Relaxed crystal structures

Mn3Cu3Ga2 (R3m), relaxed in r2SCAN:
{"group": "R3m", "cell": {"a": 4.217, "c": 20.635}, "sites": [["Ga", "3a", 0, 0, 0], ["Cu", "3a", 0, 0, 0.126], ["Mn", "3a", 0, 0, 0.2517], ["Mn", "3a", 0, 0, 0.3789], ["Ga", "3a", 0, 0, 0.5061], ["Cu", "3a", 0, 0, 0.6307], ["Mn", "3a", 0, 0, 0.7551], ["Cu", "3a", 0, 0, 0.8775]]}
